Relaxed point defects in HgSrCs4F8 (P4/mbm)

Each is one defect in a periodic cell, named by the atoms that it adds and removes. Nearby atoms may have rearranged, and its site needn't be the most stable one. Unless it was free, the lattice is the bulk crystal's, which may come from another functional.

Hg in place of one F atom (Cs32F63Hg9Sr8, charge -1), loosely relaxed in r2SCAN:
112
Lattice="13.2105 0 0 0 13.2105 0 0 0 14.8498" pbc="T T T"
F 1.923 1.575 0.002
F 11.505 1.602 0
F 8.325 1.686 0
Hg 13.063 3.158 0.015
Hg 1.654 4.957 -0.001
Hg 9.809 6.675 -0.001
F 8.182 8.228 0.004
F 1.368 8.328 -0.001
F 11.361 8.453 0
Hg 6.631 9.937 -0.001
F 1.653 11.556 0.002
F 8.256 11.563 0
Hg 3.369 13.114 0.001
Hg 9.882 13.189 -0.001
Cs 9.902 3.334 2.095
Cs 6.602 6.572 2.098
Cs 3.273 9.899 2.097
Cs 9.845 9.964 2.116
Cs 0.023 13.203 2.097
Cs 6.661 13.153 2.118
Cs 3.632 2.978 2.181
Cs 12.879 6.939 2.178
F 9.849 13.157 2.248
F 6.648 3.141 2.332
F 9.859 6.771 2.332
F 6.66 9.974 2.252
F 13.042 9.958 2.333
F 3.476 13.169 2.334
F 12.727 2.809 2.557
F 3.785 7.071 2.553
F 3.292 3.282 5.019
F 9.774 3.31 5.027
F 6.743 6.608 5.025
F 13.191 6.594 5.017
F 3.306 10.04 5.025
F 9.883 9.988 5.021
F 0.015 13.074 5.027
F 6.694 13.19 5.022
Cs 9.932 0.024 5.088
Cs 6.567 9.869 5.097
Cs 6.668 3.277 5.167
Cs 0.06 3.365 5.181
Cs 3.266 6.57 5.195
Cs 9.856 6.557 5.161
Cs 13.182 9.969 5.168
Cs 3.251 13.157 5.161
Sr 13.194 0.007 7.424
F 8.526 1.376 7.43
F 1.827 1.474 7.427
F 5.198 1.857 7.423
F 11.812 1.902 7.42
Sr 3.324 3.287 7.423
Sr 9.916 3.283 7.424
F 8.079 4.756 7.423
F 1.557 4.861 7.426
F 4.812 5.106 7.422
F 11.381 5.127 7.421
Sr 6.615 6.608 7.423
Sr 13.194 6.628 7.423
F 8.508 8.012 7.423
F 1.806 8.116 7.424
F 5.126 8.432 7.426
F 11.761 8.498 7.425
Sr 3.304 9.921 7.423
Sr 9.882 9.928 7.423
F 7.906 11.208 7.424
F 1.451 11.378 7.425
F 4.711 11.811 7.419
F 11.288 11.828 7.42
Sr 6.626 13.185 7.424
Cs 3.267 6.568 9.649
Cs 6.669 3.278 9.68
Cs 0.051 3.366 9.67
Cs 9.857 6.557 9.686
Cs 13.183 9.969 9.681
Cs 3.26 13.158 9.684
Cs 9.932 0.019 9.759
F 3.3 3.285 9.828
F 9.785 3.316 9.821
F 6.749 6.606 9.821
F 13.191 6.594 9.829
Cs 6.566 9.869 9.752
F 3.308 10.047 9.821
F 9.884 9.996 9.826
F 0.002 13.077 9.823
F 6.68 13.186 9.826
F 12.746 2.821 12.299
F 3.796 7.092 12.285
F 6.647 3.135 12.512
F 9.858 6.784 12.515
F 13.04 9.957 12.514
F 3.464 13.168 12.516
F 6.667 9.975 12.596
F 9.846 13.164 12.6
Cs 3.627 2.974 12.667
Cs 6.612 6.578 12.746
Cs 12.876 6.936 12.67
Cs 3.272 9.915 12.748
Cs 9.846 9.966 12.732
Cs 6.659 13.153 12.73
Cs 0.027 0.004 12.755
Cs 9.915 3.328 12.755
F 5.143 1.46 14.848
Hg 6.699 3.237 14.846
F 5.021 4.673 14.847
F 8.257 4.953 14.844
F 11.481 5.23 14.847
Hg 3.455 6.761 14.832
F 5.01 8.314 14.848
Hg 13.141 10.006 14.848
F 4.922 11.489 14.848
F 11.587 11.632 14.846

Hg in place of one F atom (Cs32F63Hg9Sr8, charge +2, atomic moments summing to 0.9 μB), relaxed in r2SCAN:
112
Lattice="13.2105 0 0 0 13.2105 0 0 0 14.8498" pbc="T T T"
F 5.025 1.566 0
F 8.307 1.646 0
F 11.575 1.602 -0.001
F 1.778 1.681 0
Hg 13.183 3.094 0
Hg 6.658 3.256 0
F 4.934 4.826 0.002
F 8.362 4.882 0
Hg 3.491 6.61 0
Hg 9.873 6.625 0
F 8.207 8.223 0.001
F 11.37 8.431 0
Hg 6.612 9.906 0
Hg 13.177 9.924 0
F 1.7 11.451 -0.001
F 4.934 11.496 -0.001
F 8.212 11.583 0.002
F 11.581 11.588 0
Hg 3.33 13.151 -0.001
Hg 9.894 13.176 0
Cs 9.867 3.244 2.136
F 0.006 3.292 2.14
F 3.298 6.572 2.142
Cs 6.672 6.559 2.126
Cs 3.334 9.941 2.138
Cs 9.77 10.019 2.112
Cs 0.036 13.125 2.125
Cs 6.618 13.179 2.103
Cs 3.495 3.108 2.168
F 6.63 3.284 2.241
F 9.816 6.556 2.239
F 6.59 9.875 2.24
F 0.044 9.986 2.241
F 3.295 13.18 2.242
F 9.922 13.204 2.238
Cs 12.648 7.152 2.54
F 3.302 3.277 5.004
F 9.807 3.354 5.006
F 0.174 6.386 5.042
F 6.619 6.557 5.007
F 9.998 9.897 4.999
F 3.263 9.988 5.006
F 6.642 13.176 5.007
F 13.175 13.195 5.007
Cs 0.097 3.294 5.108
Cs 3.269 6.54 5.135
Cs 6.648 3.271 5.167
Cs 9.695 6.515 5.196
Cs 6.597 9.941 5.18
Cs 13.209 10.104 5.21
Cs 3.341 13.158 5.181
Cs 9.886 13.168 5.156
Sr 13.2 0.064 7.425
F 1.934 1.379 7.425
F 8.514 1.42 7.425
F 5.221 1.872 7.425
F 11.886 2.015 7.423
Sr 3.32 3.276 7.425
Sr 9.924 3.314 7.424
F 1.413 4.664 7.426
F 8.047 4.771 7.425
F 4.673 5.203 7.425
F 11.223 5.292 7.424
Sr 0.004 6.571 7.425
Sr 6.552 6.605 7.425
F 1.915 7.971 7.428
F 8.429 8.061 7.426
F 5.191 8.516 7.423
F 11.91 8.55 7.424
Sr 3.282 9.892 7.426
Sr 9.949 9.869 7.426
F 1.485 11.432 7.426
F 8.124 11.36 7.427
F 4.805 11.706 7.424
F 11.386 11.76 7.424
Sr 6.636 13.195 7.424
Cs 13.208 10.106 9.639
Cs 0.096 3.293 9.742
Cs 6.649 3.271 9.683
Cs 3.268 6.535 9.717
Cs 9.697 6.515 9.654
Cs 6.591 9.942 9.67
Cs 3.342 13.16 9.669
Cs 9.885 13.167 9.693
F 3.303 3.279 9.846
F 9.809 3.354 9.843
F 0.172 6.385 9.807
F 6.62 6.556 9.843
F 3.268 9.991 9.845
F 6.64 13.176 9.842
F 13.172 13.199 9.843
F 10.009 9.896 9.851
Cs 12.645 7.156 12.307
F 6.63 3.284 12.609
F 9.813 6.557 12.611
F 6.593 9.876 12.61
F 0.043 9.987 12.608
F 3.295 13.18 12.607
F 9.918 13.204 12.612
Cs 3.496 3.108 12.682
Cs 9.867 3.244 12.714
F 0.006 3.287 12.71
F 3.294 6.565 12.707
Cs 6.672 6.559 12.724
Cs 3.333 9.941 12.713
Cs 9.768 10.02 12.738
Cs 0.036 13.124 12.725
Cs 6.618 13.179 12.747
F 11.914 5.362 14.847
Hg 1.015 5.569 14.846
F 1.225 7.88 14.848
F 4.975 8.225 14.848

Hg in place of one Cs atom (Cs31F64Hg9Sr8, charge +1), relaxed in r2SCAN:
112
Lattice="13.2105 0 0 0 13.2105 0 0 0 14.8498" pbc="T T T"
Hg 9.924 0.012 0.018
F 4.924 1.676 0.031
F 8.279 1.662 -0.001
Hg 6.604 3.304 0.001
F 4.937 4.944 -0.001
Hg 3.287 6.588 0.01
Hg 9.936 6.582 0
F 11.584 8.224 0.028
F 11.572 11.577 -0.001
F 1.589 4.886 0.088
F 1.565 1.714 0.176
F 11.618 1.707 0.19
F 11.624 4.871 0.185
Cs 6.633 6.621 2.042
Cs 3.314 9.932 2.04
Cs 9.891 9.879 2.047
Cs 6.58 13.187 2.044
Cs 9.87 3.317 2.13
Cs 0.015 13.17 2.129
Cs 3.282 3.309 2.167
F 6.7 3.336 2.243
Cs 0.005 6.593 2.165
F 3.261 6.576 2.224
F 9.838 6.584 2.224
F 6.628 9.942 2.213
F 0.032 9.997 2.239
F 3.27 13.15 2.218
F 9.893 13.197 2.242
F 0.086 3.377 3.148
F 6.581 0.058 5.014
F 3.652 2.986 4.989
Cs 3.446 6.757 5.043
F 6.552 6.769 4.994
F 12.905 6.96 4.992
F 3.438 9.859 4.997
F 9.98 9.868 5.013
F 13.151 0.585 5.054
Cs 6.535 3.196 5.115
F 10.498 3.25 5.051
Cs 9.883 6.667 5.135
Cs 13.118 9.834 5.119
Cs 9.791 13.086 5.086
Cs 3.374 13.178 5.123
Hg 12.857 2.941 5.187
Cs 6.598 9.9 5.154
F 0.984 4.28 6.667
F 12.105 2.196 7.196
F 8.037 4.69 7.213
F 8.532 1.437 7.303
Sr 3.192 3.293 7.305
F 4.615 5.208 7.318
Sr 13.208 6.486 7.305
F 1.892 7.934 7.33
F 1.367 11.319 7.256
F 8.117 11.415 7.347
F 11.346 11.838 7.305
Sr 6.603 0.033 7.434
Sr 6.586 6.57 7.404
F 8.4 8.107 7.446
Sr 3.27 9.892 7.411
Sr 9.949 9.902 7.432
F 4.8 11.707 7.44
Sr 0.028 0.04 7.458
Sr 9.949 3.326 7.453
F 5.123 8.427 7.548
F 2.033 1.252 7.559
F 5.124 1.897 7.622
F 11.183 5.31 7.6
F 11.798 8.407 7.61
Cs 0.039 3.347 9.742
Cs 6.645 3.339 9.722
F 3.059 3.593 9.713
F 0.295 6.408 9.717
Cs 3.37 6.663 9.75
Cs 0.064 9.872 9.717
Cs 6.652 9.949 9.674
F 13.002 0.038 9.821
F 9.852 3.114 9.821
F 6.719 6.415 9.815
Cs 9.877 6.746 9.757
F 3.146 10.013 9.823
F 9.844 9.953 9.846
F 6.645 13.134 9.847
Cs 9.85 13.145 9.762
Cs 3.452 13.19 9.756
F 13.164 3.273 12.538
F 9.97 0.056 12.644
F 3.203 0.177 12.628
F 6.553 3.272 12.603
F 10.078 6.497 12.632
F 3.267 6.571 12.636
F 13.185 9.85 12.6
F 6.572 9.871 12.563
Cs 3.295 3.338 12.74
Cs 0.033 6.592 12.741
Cs 6.625 0.025 12.792
Cs 13.198 0.015 12.764
Cs 9.93 3.285 12.771
Cs 6.59 6.592 12.772
Cs 3.298 9.888 12.775
Cs 9.938 9.921 12.792
Hg 3.28 0.029 14.845
Hg 13.206 3.298 14.824
F 8.279 4.943 14.786
F 1.648 8.242 14.847
F 4.953 8.253 14.847
F 8.273 8.251 14.766
Hg 0.005 9.904 14.847
Hg 6.605 9.907 14.812
F 1.646 11.577 14.783
F 4.95 11.577 14.766
F 8.264 11.557 14.815
